Relaxed structures from a DFT study of Al substituting for Sc at the coincidence interface of Al3Sc(111) with Si-terminated 3C-SiC(111)

They can include metastable forms and reference structures, such as a clean host or a free molecule. Learned potentials proposed many of the starting structures, and made any amorphous part.

A periodic cell (81 Al and 27 Sc atoms), relaxed in r2SCAN:
108
Lattice="12.2598 0 0 0 12.2598 0 0 0 12.2598" pbc="T T T"
Sc 4.085 0 0
Sc 8.173 0 0
Al 2.043 2.045 0.001
Al 10.216 2.043 0.001
Sc 0 4.088 0.001
Sc 4.087 4.087 -0.001
Sc 8.172 4.087 0.001
Al 2.043 6.129 0.001
Al 6.13 6.129 0.002
Al 10.216 6.129 0.001
Sc 0 8.174 0
Sc 4.086 8.173 0.001
Sc 8.174 8.173 0
Al 2.042 10.217 0
Al 6.129 10.216 0
Al 10.216 10.217 0
Al 2.041 0.002 2.043
Al 6.129 -0.001 2.042
Al 10.215 0 2.043
Al 0 2.045 2.044
Al 4.085 2.045 2.044
Al 8.172 2.044 2.043
Al 2.043 4.085 2.043
Al 6.129 4.087 2.043
Al 10.217 4.086 2.045
Al -0.001 6.131 2.043
Al 4.087 6.131 2.044
Al 8.172 6.13 2.043
Al 2.043 8.175 2.043
Al 6.13 8.172 2.043
Al 10.217 8.174 2.042
Al 0 10.217 2.043
Al 4.088 10.216 2.043
Al 8.171 10.217 2.043
Sc 4.086 0 4.087
Sc 8.172 0 4.087
Sc 12.258 0.001 4.087
Al 2.041 2.044 4.087
Al 6.129 2.043 4.088
Al 10.216 2.045 4.088
Sc 0 4.088 4.087
Sc 4.085 4.087 4.087
Sc 8.173 4.086 4.087
Al 2.043 6.132 4.087
Al 6.13 6.13 4.086
Al 10.217 6.129 4.087
Sc 0 8.173 4.086
Sc 4.087 8.174 4.087
Sc 8.173 8.174 4.087
Al 2.043 10.219 4.087
Al 6.13 10.216 4.087
Al 10.217 10.217 4.086
Al 2.042 0 6.129
Al 6.128 -0.001 6.129
Al 10.216 0 6.13
Al -0.001 2.044 6.13
Al 4.085 2.044 6.13
Al 8.173 2.044 6.129
Al 2.043 4.087 6.131
Al 6.13 4.087 6.129
Al 10.216 4.087 6.13
Al 0 6.131 6.128
Al 4.087 6.13 6.131
Al 8.172 6.13 6.129
Al 2.043 8.174 6.13
Al 6.13 8.173 6.129
Al 10.217 8.173 6.13
Al 0 10.216 6.13
Al 4.087 10.217 6.13
Al 8.173 10.216 6.131
Sc 0 0.001 8.174
Sc 4.085 0.001 8.173
Sc 8.173 0 8.172
Al 2.043 2.044 8.173
Al 6.129 2.044 8.174
Al 10.216 2.044 8.172
Sc 0 4.087 8.173
Sc 4.086 4.087 8.174
Sc 8.174 4.087 8.173
Al 2.044 6.132 8.174
Al 6.13 6.13 8.173
Al 10.217 6.131 8.173
Sc -0.001 8.174 8.173
Sc 4.087 8.173 8.173
Sc 8.173 8.173 8.173
Al 2.042 10.217 8.174
Al 6.129 10.217 8.174
Al 10.215 10.217 8.175
Al 2.044 0.001 10.215
Al 6.13 0 10.216
Al 10.217 -0.001 10.216
Al 0.001 2.045 10.217
Al 4.088 2.042 10.215
Al 8.171 2.044 10.216
Al 2.042 4.088 10.217
Al 6.13 4.086 10.215
Al 10.217 4.087 10.217
Al -0.001 6.131 10.215
Al 4.086 6.13 10.217
Al 8.174 6.131 10.217
Al 2.043 8.172 10.215
Al 6.13 8.173 10.217
Al 10.217 8.175 10.216
Al 0.001 10.217 10.216
Al 4.086 10.216 10.218
Al 8.173 10.217 10.218
Sc -0.001 0 12.258
Al 6.13 2.043 12.259

A periodic cell (82 Al and 26 Sc atoms), relaxed in r2SCAN:
108
Lattice="12.2598 0 0 0 12.2598 0 0 0 12.2598" pbc="T T T"
Al 0.002 0 0.001
Sc 4.119 0.001 0.001
Sc 8.143 0 0
Al 2.014 2.011 0
Al 10.251 2.01 -0.001
Al 6.13 2.05 0
Sc 0.001 4.118 -0.001
Sc 4.09 4.088 0
Sc 8.173 4.088 0
Al 2.051 6.131 -0.001
Al 6.131 6.13 0
Al 10.21 6.13 0.001
Sc 0.001 8.143 0.001
Sc 4.088 8.173 0
Sc 8.172 8.172 0
Al 6.131 10.211 0
Al 2.011 10.25 0.001
Al 10.248 10.25 0
Al 2.011 0.001 2.009
Al 6.13 0.001 2.049
Al 10.252 -0.001 2.01
Al 0 2.01 2.01
Al 4.085 2.037 2.037
Al 8.178 2.037 2.037
Al 2.038 4.083 2.036
Al 6.131 4.085 2.044
Al 10.226 4.082 2.036
Al 4.087 6.131 2.045
Al 8.174 6.13 2.044
Al 2.038 8.178 2.036
Al 6.131 8.176 2.044
Al 10.224 8.178 2.036
Al 4.083 10.224 2.037
Al 8.178 10.224 2.037
Al 0 10.251 2.01
Al 0.001 6.13 2.05
Sc 0.001 0 4.118
Sc 4.089 0.001 4.087
Sc 8.174 0 4.087
Al 2.038 2.037 4.083
Al 6.13 2.044 4.085
Al 10.225 2.036 4.083
Sc 0.002 4.088 4.088
Sc 4.08 4.08 4.081
Sc 8.181 4.079 4.08
Al 2.045 6.13 4.088
Al 6.131 6.13 4.082
Al 10.217 6.13 4.087
Sc 0.001 8.173 4.087
Sc 4.08 8.182 4.08
Sc 8.181 8.181 4.08
Al 2.038 10.224 4.083
Al 6.131 10.216 4.085
Al 10.223 10.224 4.082
Al 2.051 0 6.132
Al 6.131 0.001 6.13
Al 10.211 0.001 6.128
Al 4.087 2.044 6.13
Al 8.175 2.044 6.13
Al 0.001 2.05 6.13
Al 2.045 4.086 6.13
Al 6.131 4.083 6.13
Al 10.217 4.085 6.13
Al 0.001 6.13 6.13
Al 4.082 6.131 6.13
Al 8.179 6.13 6.13
Al 2.044 8.175 6.13
Al 6.13 8.178 6.13
Al 10.217 8.175 6.13
Al 0.001 10.21 6.13
Al 4.086 10.217 6.13
Al 8.174 10.217 6.129
Sc 0.001 0.001 8.142
Sc 4.088 0.001 8.173
Sc 8.172 0 8.173
Al 2.038 2.037 8.178
Al 6.131 2.044 8.175
Al 10.224 2.037 8.177
Sc 0.001 4.088 8.173
Sc 4.08 4.08 8.18
Sc 8.182 4.079 8.18
Al 2.044 6.13 8.173
Al 6.131 6.13 8.178
Al 10.217 6.13 8.172
Sc 0 8.173 8.172
Sc 4.08 8.182 8.181
Sc 8.181 8.181 8.179
Al 2.037 10.225 8.177
Al 6.131 10.216 8.174
Al 10.223 10.224 8.177
Al 6.132 0 10.21
Al 4.084 2.037 10.223
Al 8.178 2.036 10.223
Al 2.038 4.082 10.223
Al 6.13 4.085 10.216
Al 10.224 4.082 10.224
Al 0.001 6.131 10.21
Al 4.087 6.131 10.216
Al 8.175 6.13 10.215
Al 2.036 8.179 10.223
Al 6.13 8.176 10.216
Al 10.223 8.178 10.224
Al 4.083 10.224 10.223
Al 8.176 10.224 10.223
Al 0.002 10.251 10.25
Al 2.01 0.002 10.25
Al 10.251 0 10.251
Al 0.002 2.01 10.25

A periodic cell (73 Al, 52 C, 23 Sc and 52 Si atoms), relaxed in r2SCAN with the first 42 atoms held:
200
Lattice="11.5584 0 0 -5.7792 10.0099 0 -5.7792 3.3366 24.418" pbc="T T T"
Si -1.353 5.386 20.948
Si -3.546 7.731 20.938
Si -0.467 8.432 20.938
Si -5.741 10.021 20.948
Si -2.613 10.748 20.938
Si 0.468 11.504 20.948
Si 0.934 3.042 20.951
Si 4.047 3.822 20.981
Si -4.425 4.646 20.951
Si 1.764 6.127 20.981
Si -6.657 6.952 20.981
Si 2.645 9.213 20.951
Si -7.988 12.307 20.989
C -3.136 5.917 21.523
C -0.034 6.62 21.521
C -5.331 8.262 21.521
C -2.209 8.97 21.458
C 0.899 9.693 21.523
C -4.389 11.3 21.523
C -1.26 12.028 21.521
C -0.912 3.6 21.637
C 2.263 4.311 21.634
C -6.189 5.163 21.634
C 3.079 7.427 21.634
C -7.508 10.533 21.637
C -9.764 12.778 21.637
Sc -5.177 3.928 23.545
Al -2.055 3.921 23.535
Sc 0.688 4.052 23.545
Al -0.542 6.639 23.52
Al -5.061 8.692 23.52
Sc -7.916 8.92 23.545
Al -6.658 11.362 23.535
Al -9.471 11.628 23.535
Al -1.023 11.58 23.52
Al 3.391 4.073 23.639
Al -6.547 6.259 23.639
Al -3.393 6.317 23.55
Al 2.309 6.569 23.639
Al 0.681 9.271 23.55
Al -3.914 11.323 23.55
Sc -2.209 8.97 23.655
Al -0.746 1.419 1.535
Al 2.143 1.413 1.469
Al 5.042 1.482 1.463
Al 7.857 1.468 1.535
Sc 0.725 3.885 1.472
Al -2.182 4.005 1.536
Al 3.622 3.966 1.527
Sc 6.507 4.045 1.471
Al -0.763 6.436 1.462
Al 2.1 6.422 1.527
Al -3.62 6.508 1.47
Al 4.987 6.513 1.526
Al -5.129 8.983 1.461
Sc -2.209 8.971 1.5
Al 0.627 8.982 1.47
Sc 3.478 8.971 1.47
Sc 3.583 2.286 3.84
Sc 0.664 7.296 3.841
Sc 6.461 7.319 3.839
Al 0.686 2.28 3.864
Al 6.466 2.305 3.874
Sc 9.349 2.297 3.861
Al -0.763 4.79 3.875
Al 2.134 4.79 3.877
Al 5.017 4.814 3.878
Al 7.915 4.813 3.862
Al -2.211 7.3 3.868
Al 3.555 7.299 3.878
Al -3.657 9.807 3.869
Al -0.762 9.806 3.866
Al 2.108 9.808 3.865
Al 5.004 9.806 3.874
Al -0.774 3.14 6.241
Al 2.126 3.136 6.23
Al 5.014 3.116 6.239
Al 7.899 3.122 6.237
Al 0.663 5.642 6.238
Al 6.452 5.633 6.23
Al -3.657 8.146 6.237
Al -0.774 8.131 6.233
Al 2.127 8.132 6.231
Al 5.025 8.145 6.236
Al -2.203 10.634 6.234
Al 3.578 10.64 6.238
Sc -2.232 5.636 6.27
Sc 3.568 5.633 6.283
Sc 0.688 10.622 6.271
Sc -5.089 10.655 6.27
Al 5.042 1.432 8.643
Sc 6.403 3.934 8.569
Sc 0.676 4.027 8.569
Al 3.567 3.953 8.635
Al -0.81 6.458 8.642
Al 2.112 6.475 8.635
Al 5.022 6.472 8.636
Sc 3.622 8.94 8.57
Al -5.088 9.012 8.642
Sc -2.213 8.97 8.594
Al 7.96 1.439 8.652
Al -0.774 1.524 8.65
Al 2.145 1.508 8.657
Al -2.263 3.928 8.652
Al -3.706 6.464 8.657
Al 0.706 8.931 8.659
Al 6.569 2.153 10.941
Al -0.949 4.772 10.94
Al -6.48 9.974 10.941
Al -2.213 2.296 10.986
Sc 3.689 2.29 11.035
Al 0.673 2.448 10.981
Al -3.788 4.722 10.982
Al 2.152 4.834 10.961
Al 4.964 4.811 10.964
Sc 0.609 7.199 11.034
Al -2.336 7.287 10.965
Al 3.579 7.257 10.964
Sc -5.158 7.413 11.035
Al -0.692 9.707 10.966
Al 2.255 9.732 10.981
Al -3.608 9.919 10.965
Si 0.888 3.016 13.435
Si 4.015 3.865 13.417
Si -4.382 4.618 13.436
Si -1.282 5.355 13.43
Si 1.815 6.134 13.417
Si 4.878 6.902 13.417
Si -3.467 7.646 13.414
Si -0.436 8.543 13.414
Si 2.644 9.265 13.435
Si -5.804 9.973 13.43
Si -2.727 10.72 13.414
Si 0.457 11.581 13.43
Si -2.21 2.297 13.484
C 4.421 2.04 13.988
C 2.231 4.342 14.047
C 5.358 5.12 14.048
C 0.032 6.692 13.989
C 3.119 7.439 14.047
C -5.303 8.167 13.988
C 7.575 2.825 14.091
C -0.865 3.569 14.09
C -3.048 5.879 14.078
C -2.21 8.97 14.057
C 0.885 9.789 14.077
C -7.559 10.507 14.09
C -4.467 11.241 14.077
Si 2.23 4.354 15.949
Si 5.348 5.113 15.95
Si 0.025 6.682 15.927
Si 3.131 7.434 15.949
Si -5.309 8.178 15.927
Si -2.21 8.97 15.949
Si -1.345 12.05 15.927
Si -3.987 2.809 15.971
Si -0.877 3.581 15.971
Si -3.077 5.881 15.961
Si 0.9 9.763 15.961
Si -7.543 10.511 15.971
Si -4.451 11.266 15.961
C 2.666 2.557 16.547
C 5.778 3.313 16.549
C 0.457 4.881 16.549
C -4.872 6.39 16.548
C -1.753 7.176 16.542
C 1.356 7.954 16.548
C -7.084 8.705 16.549
C -3.992 9.471 16.542
C -0.884 10.262 16.542
C -2.655 4.087 16.577
C 3.57 5.633 16.557
C 2.242 11.025 16.577
C -6.215 11.797 16.577
Si -1.766 7.175 18.441
Si -3.985 9.484 18.441
Si -0.876 10.251 18.441
Si 2.683 2.555 18.452
Si 5.786 3.307 18.453
Si -2.657 4.087 18.464
Si 0.448 4.878 18.453
Si 3.57 5.634 18.461
Si -4.878 6.404 18.452
Si 1.348 7.941 18.452
Si -7.081 8.715 18.453
Si 2.244 11.024 18.464
Si -6.214 11.8 18.464
C -3.552 7.685 19.031
C -0.424 8.45 19.031
C -2.65 10.776 19.031
C 0.893 3.087 19.06
C 4.018 3.841 19.075
C -4.444 4.588 19.06
C -1.338 5.371 19.051
C 1.794 6.143 19.074
C -6.659 6.917 19.074
C 2.704 9.226 19.06
C -5.761 10.016 19.051
C 0.473 11.524 19.051
C -7.988 12.307 19.09

A periodic cell (73 Al, 52 C, 23 Sc and 52 Si atoms), relaxed in r2SCAN with the first 42 atoms held:
200
Lattice="11.5584 0 0 -5.7792 10.0099 0 -5.7792 3.3366 24.418" pbc="T T T"
Si -1.353 5.386 20.948
Si -3.546 7.731 20.938
Si -0.467 8.432 20.938
Si -5.741 10.021 20.948
Si -2.613 10.748 20.938
Si 0.468 11.504 20.948
Si 0.934 3.042 20.951
Si 4.047 3.822 20.981
Si -4.425 4.646 20.951
Si 1.764 6.127 20.981
Si -6.657 6.952 20.981
Si 2.645 9.213 20.951
Si -7.988 12.307 20.989
C -3.136 5.917 21.523
C -0.034 6.62 21.521
C -5.331 8.262 21.521
C -2.209 8.97 21.458
C 0.899 9.693 21.523
C -4.389 11.3 21.523
C -1.26 12.028 21.521
C -0.912 3.6 21.637
C 2.263 4.311 21.634
C -6.189 5.163 21.634
C 3.079 7.427 21.634
C -7.508 10.533 21.637
C -9.764 12.778 21.637
Sc -5.177 3.928 23.545
Al -2.055 3.921 23.535
Sc 0.688 4.052 23.545
Al -0.542 6.639 23.52
Al -5.061 8.692 23.52
Sc -7.916 8.92 23.545
Al -6.658 11.362 23.535
Al -9.471 11.628 23.535
Al -1.023 11.58 23.52
Al 3.391 4.073 23.639
Al -6.547 6.259 23.639
Al -3.393 6.317 23.55
Al 2.309 6.569 23.639
Al 0.681 9.271 23.55
Al -3.914 11.323 23.55
Sc -2.209 8.97 23.655
Al -0.741 1.401 1.523
Al 2.149 1.396 1.461
Al 7.859 1.449 1.524
Al 5.043 1.466 1.458
Sc 0.73 3.866 1.47
Al 3.627 3.948 1.521
Al -2.177 3.987 1.525
Sc 6.512 4.026 1.465
Al -0.756 6.42 1.456
Al 2.104 6.405 1.526
Al -3.619 6.491 1.466
Al 4.992 6.494 1.527
Al -5.126 8.961 1.453
Sc -2.205 8.952 1.495
Al 0.631 8.962 1.465
Sc 3.478 8.955 1.464
Sc 3.587 2.253 3.832
Sc 9.358 2.26 3.824
Al 7.919 4.78 3.85
Sc 0.671 7.261 3.835
Sc 6.469 7.284 3.842
Al 0.695 2.251 3.851
Al 6.469 2.272 3.862
Al -0.749 4.756 3.864
Al 2.141 4.756 3.871
Al 5.022 4.781 3.868
Al -2.203 7.261 3.857
Al 3.563 7.263 3.872
Al -3.651 9.772 3.855
Al -0.754 9.772 3.858
Al 2.113 9.769 3.853
Al 5.011 9.765 3.857
Al -0.753 3.09 6.198
Al 2.133 3.094 6.227
Al 5.015 3.074 6.227
Al 7.909 3.075 6.186
Sc -2.219 5.599 6.245
Al 0.682 5.585 6.239
Al 6.456 5.575 6.227
Al -3.648 8.092 6.229
Al -0.758 8.073 6.225
Al 2.139 8.073 6.225
Al 5.034 8.086 6.237
Sc -5.066 10.596 6.232
Al -2.197 10.588 6.224
Al 3.594 10.573 6.193
Sc 3.577 5.587 6.272
Sc 0.684 10.564 6.256
Al 7.931 1.347 8.537
Al -0.706 1.398 8.543
Al -2.233 3.898 8.531
Al 2.157 1.427 8.649
Al 5.031 1.361 8.632
Sc 6.454 3.809 8.553
Sc 0.654 3.941 8.598
Al 3.574 3.891 8.636
Al -0.804 6.405 8.643
Al 2.133 6.406 8.648
Al 5.048 6.387 8.647
Al -5.052 8.9 8.642
Sc -2.19 8.912 8.56
Sc 3.624 8.906 8.567
Al -3.705 6.395 8.663
Al 0.703 8.851 8.665
Sc -2.185 2.188 10.739
Al 6.541 2.065 10.923
Al -0.962 4.737 10.949
Al 4.996 4.716 10.928
Al -5.143 7.213 10.945
Al 0.7 2.369 11.013
Al -3.783 4.668 10.976
Al 2.173 4.772 11.001
Al 3.672 7.182 10.982
Al -2.403 7.25 10.971
Al -0.706 9.637 10.964
Al 2.26 9.622 10.996
Al -6.377 9.752 10.962
Al -3.609 9.791 10.972
Sc 3.688 2.217 11.052
Sc 0.601 7.125 11.074
Si -2.209 2.32 13.42
Si 4.005 3.884 13.417
Si -4.393 4.626 13.435
Si -1.271 5.37 13.43
Si 1.828 6.15 13.437
Si 4.898 6.954 13.431
Si -3.503 7.684 13.421
Si -0.446 8.56 13.426
Si -2.741 10.727 13.431
Si 0.455 11.603 13.431
Si 0.88 3.038 13.455
Si 2.648 9.284 13.454
Si -5.822 9.995 13.464
C 4.409 2.057 13.982
C 5.353 5.153 14.028
C -3.058 5.902 14.05
C 0.035 6.716 13.988
C -5.305 8.201 14.038
C 7.558 2.848 14.096
C -0.858 3.599 14.108
C 2.234 4.359 14.061
C 3.125 7.46 14.062
C -2.22 8.984 14.07
C 0.878 9.809 14.075
C -7.566 10.518 14.115
C -4.475 11.259 14.09
Si 5.343 5.134 15.944
Si -3.084 5.897 15.949
Si 0.027 6.697 15.93
Si -1.352 12.066 15.928
Si -3.994 2.827 15.964
Si -0.876 3.599 15.972
Si 2.23 4.37 15.96
Si 3.134 7.451 15.961
Si -5.314 8.202 15.95
Si -2.216 8.984 15.959
Si 0.897 9.781 15.961
Si -7.549 10.526 15.978
Si -4.457 11.283 15.972
C 5.768 3.332 16.548
C -1.756 7.188 16.541
C -0.888 10.277 16.545
C 2.664 2.571 16.555
C -2.659 4.105 16.572
C 0.459 4.899 16.559
C 3.57 5.648 16.564
C -4.875 6.404 16.551
C 1.354 7.97 16.551
C -7.088 8.72 16.571
C -3.992 9.49 16.558
C 2.234 11.043 16.58
C -6.219 11.813 16.584
Si -1.768 7.181 18.44
Si -3.986 9.495 18.449
Si -0.877 10.261 18.442
Si 2.682 2.564 18.456
Si 5.781 3.318 18.452
Si -2.659 4.097 18.46
Si 0.448 4.889 18.456
Si 3.57 5.643 18.465
Si -4.88 6.41 18.453
Si 1.346 7.951 18.454
Si -7.085 8.724 18.462
Si 2.24 11.035 18.463
Si -6.217 11.81 18.466
C -3.553 7.691 19.034
C -0.427 8.457 19.032
C -2.65 10.785 19.037
C 0.892 3.096 19.064
C 4.016 3.849 19.079
C -4.446 4.594 19.062
C -1.34 5.378 19.052
C 1.794 6.152 19.079
C -6.659 6.924 19.08
C 2.701 9.234 19.065
C -5.763 10.024 19.057
C 0.47 11.533 19.052
C -7.991 12.316 19.091

A periodic cell (73 Al, 52 C, 23 Sc and 52 Si atoms), relaxed in r2SCAN with the first 42 atoms held:
200
Lattice="11.5584 0 0 -5.7792 10.0099 0 -5.7792 3.3366 24.418" pbc="T T T"
Si -1.353 5.386 20.948
Si -3.546 7.731 20.938
Si -0.467 8.432 20.938
Si -5.741 10.021 20.948
Si -2.613 10.748 20.938
Si 0.468 11.504 20.948
Si 0.934 3.042 20.951
Si 4.047 3.822 20.981
Si -4.425 4.646 20.951
Si 1.764 6.127 20.981
Si -6.657 6.952 20.981
Si 2.645 9.213 20.951
Si -7.988 12.307 20.989
C -3.136 5.917 21.523
C -0.034 6.62 21.521
C -5.331 8.262 21.521
C -2.209 8.97 21.458
C 0.899 9.693 21.523
C -4.389 11.3 21.523
C -1.26 12.028 21.521
C -0.912 3.6 21.637
C 2.263 4.311 21.634
C -6.189 5.163 21.634
C 3.079 7.427 21.634
C -7.508 10.533 21.637
C -9.764 12.778 21.637
Sc -5.177 3.928 23.545
Al -2.055 3.921 23.535
Sc 0.688 4.052 23.545
Al -0.542 6.639 23.52
Al -5.061 8.692 23.52
Sc -7.916 8.92 23.545
Al -6.658 11.362 23.535
Al -9.471 11.628 23.535
Al -1.023 11.58 23.52
Al 3.391 4.073 23.639
Al -6.547 6.259 23.639
Al -3.393 6.317 23.55
Al 2.309 6.569 23.639
Al 0.681 9.271 23.55
Al -3.914 11.323 23.55
Sc -2.209 8.97 23.655
Al -0.735 1.426 1.522
Al 2.154 1.424 1.464
Al 5.048 1.495 1.455
Al 7.863 1.479 1.522
Sc 0.734 3.892 1.469
Al -2.174 4.018 1.523
Al 3.631 3.977 1.526
Sc 6.516 4.055 1.477
Al -0.751 6.446 1.451
Al 2.11 6.432 1.523
Al -3.616 6.519 1.462
Al 4.999 6.522 1.522
Al -5.121 8.989 1.456
Sc -2.201 8.98 1.498
Al 0.637 8.991 1.461
Sc 3.486 8.982 1.47
Sc 3.601 2.308 3.829
Sc 9.365 2.32 3.809
Sc 0.684 7.318 3.833
Sc 6.48 7.333 3.832
Al 0.707 2.301 3.854
Al 6.478 2.328 3.872
Al -0.742 4.808 3.859
Al 2.153 4.805 3.867
Al 5.03 4.834 3.881
Al 7.929 4.834 3.863
Al -2.197 7.318 3.856
Al 3.579 7.318 3.869
Al -3.641 9.828 3.861
Al -0.747 9.831 3.854
Al 2.129 9.83 3.852
Al 5.025 9.822 3.864
Al -0.746 3.176 6.189
Al 2.165 3.179 6.227
Al 7.891 3.17 6.222
Sc -2.189 5.694 6.233
Al 0.698 5.667 6.231
Al -3.636 8.168 6.233
Al -0.747 8.163 6.225
Al 2.158 8.16 6.225
Al 5.046 8.16 6.235
Sc 0.696 10.621 6.227
Al -2.167 10.683 6.23
Al 3.595 10.669 6.187
Al 5.073 3.179 6.288
Al 6.463 5.63 6.288
Sc 3.572 5.679 6.256
Sc -5.046 10.68 6.257
Al -0.709 1.53 8.525
Al 7.915 1.49 8.51
Al -2.239 4.024 8.505
Al 5.088 1.537 8.637
Al 3.679 3.997 8.64
Al 6.536 3.959 8.646
Sc 0.681 4.051 8.582
Al -3.683 6.502 8.644
Al -0.774 6.516 8.61
Al 2.166 6.506 8.625
Al 5.074 6.469 8.64
Al -5.05 9.036 8.636
Sc -2.178 9.021 8.576
Al 0.732 8.975 8.632
Sc 3.647 9.017 8.578
Al 2.195 1.55 8.659
Sc -2.187 2.344 10.717
Al 6.548 2.216 10.936
Al 5.051 4.801 10.948
Al -0.911 4.856 10.934
Al -6.443 9.996 10.929
Al 0.7 2.482 10.995
Al -3.769 4.769 10.988
Al 2.194 4.865 10.989
Al -2.294 7.338 10.959
Sc 0.669 7.258 10.978
Al 3.633 7.297 10.965
Al -0.663 9.753 10.968
Al 2.27 9.79 10.999
Al -3.571 9.944 10.961
Sc 3.7 2.302 11.105
Sc -5.124 7.48 11.097
Si -2.212 2.275 13.404
Si 3.984 3.873 13.441
Si -1.282 5.33 13.447
Si 1.79 6.126 13.434
Si 4.858 6.888 13.434
Si -3.464 7.631 13.426
Si -0.44 8.512 13.418
Si 2.644 9.243 13.447
Si -5.817 9.958 13.435
Si -2.743 10.706 13.425
Si 0.438 11.562 13.435
Si 0.877 3.018 13.456
Si -4.404 4.597 13.451
C 4.398 2.034 13.98
C 0.016 6.677 14.021
C -5.307 8.146 13.979
C 7.549 2.81 14.088
C -0.865 3.559 14.108
C 2.215 4.34 14.074
C 5.341 5.111 14.053
C -3.056 5.86 14.075
C 3.105 7.421 14.063
C -2.215 8.957 14.059
C 0.876 9.771 14.076
C -7.564 10.476 14.1
C -4.48 11.228 14.078
Si 0.017 6.67 15.944
Si -5.316 8.165 15.928
Si -1.358 12.045 15.928
Si -3.999 2.797 15.962
Si -0.882 3.57 15.973
Si 2.218 4.35 15.967
Si 5.336 5.103 15.957
Si -3.085 5.866 15.963
Si 3.124 7.422 15.961
Si -2.216 8.96 15.953
Si 0.894 9.752 15.961
Si -7.549 10.496 15.967
Si -4.463 11.257 15.963
C -4.879 6.379 16.549
C -1.764 7.167 16.548
C -3.999 9.461 16.542
C -0.892 10.256 16.541
C 2.656 2.548 16.552
C 5.766 3.305 16.553
C -2.664 4.076 16.577
C 0.449 4.874 16.568
C 3.563 5.625 16.57
C 1.35 7.946 16.557
C -7.087 8.691 16.556
C 2.235 11.016 16.575
C -6.223 11.786 16.581
Si -1.773 7.169 18.444
Si -3.99 9.479 18.441
Si -0.88 10.247 18.441
Si 2.677 2.549 18.454
Si 5.779 3.301 18.454
Si -2.662 4.08 18.463
Si 0.443 4.873 18.461
Si 3.566 5.629 18.468
Si -4.883 6.398 18.454
Si 1.345 7.938 18.456
Si -7.083 8.708 18.456
Si 2.24 11.019 18.461
Si -6.219 11.794 18.464
C -3.557 7.681 19.033
C -0.429 8.446 19.032
C -2.654 10.771 19.032
C 0.889 3.082 19.064
C 4.013 3.836 19.079
C -4.449 4.583 19.062
C -1.344 5.366 19.054
C 1.791 6.139 19.081
C -6.661 6.912 19.079
C 2.702 9.222 19.062
C -5.764 10.011 19.053
C 0.469 11.519 19.051
C -7.992 12.302 19.091
